Relaxed crystal structures

Mg2CdAs2 (P-3m1), relaxed in r2SCAN+rVV10:
{"group": "P-3m1", "cell": {"a": 4.306, "c": 6.771}, "sites": [["Cd", "1a", 0, 0, 0], ["Mg", "2d", "1/3", "2/3", 0.3563], ["As", "2d", "1/3", "2/3", 0.7614]]}

MgAs2Cl2 (P-3m1), relaxed in r2SCAN+rVV10:
{"group": "P-3m1", "cell": {"a": 3.592, "c": 10.756}, "sites": [["Mg", "1a", 0, 0, 0], ["Cl", "2d", "1/3", "2/3", 0.1283], ["As", "2d", "1/3", "2/3", 0.5635]]}

Li2HfAs2 (P-3m1), relaxed in r2SCAN+rVV10:
{"group": "P-3m1", "cell": {"a": 3.941, "c": 6.746}, "sites": [["Hf", "1a", 0, 0, 0], ["Li", "2d", "1/3", "2/3", 0.3767], ["As", "2d", "1/3", "2/3", 0.7739]]}

Na2ThAs2 (P-3m1), relaxed in r2SCAN+rVV10:
{"group": "P-3m1", "cell": {"a": 4.476, "c": 7.51}, "sites": [["Th", "1a", 0, 0, 0], ["Na", "2d", "1/3", "2/3", 0.3796], ["As", "2d", "1/3", "2/3", 0.7923]]}

Li2ThAs2 (P-3m1), relaxed in r2SCAN+rVV10:
{"group": "P-3m1", "cell": {"a": 4.289, "c": 6.948}, "sites": [["Th", "1a", 0, 0, 0], ["Li", "2d", "1/3", "2/3", 0.3803], ["As", "2d", "1/3", "2/3", 0.7611]]}

Mg3As2 (Ia-3), relaxed in r2SCAN+rVV10:
{"group": "Ia-3", "cell": {"a": 12.332}, "sites": [["Mg", "48e", 0.1048, 0.1359, 0.6295], ["As", "8a", 0, 0, 0], ["As", "24d", 0.2723, 0, 0.25]]}

Mg3As2 (P42/nmc), relaxed in r2SCAN+rVV10:
{"group": "P4_2/nmc", "origin": 1, "cell": {"a": 8.706, "c": 12.419}, "sites": [["Mg", "8g", 0, 0.2259, 0.1095], ["Mg", "8g", 0, 0.2779, 0.3719], ["Mg", "8g", 0, 0.2434, 0.6309], ["As", "4c", 0, 0, 0.2521], ["As", "4d", 0, 0.5, 0.231], ["As", "8f", 0.2565, 0.2565, 0]]}
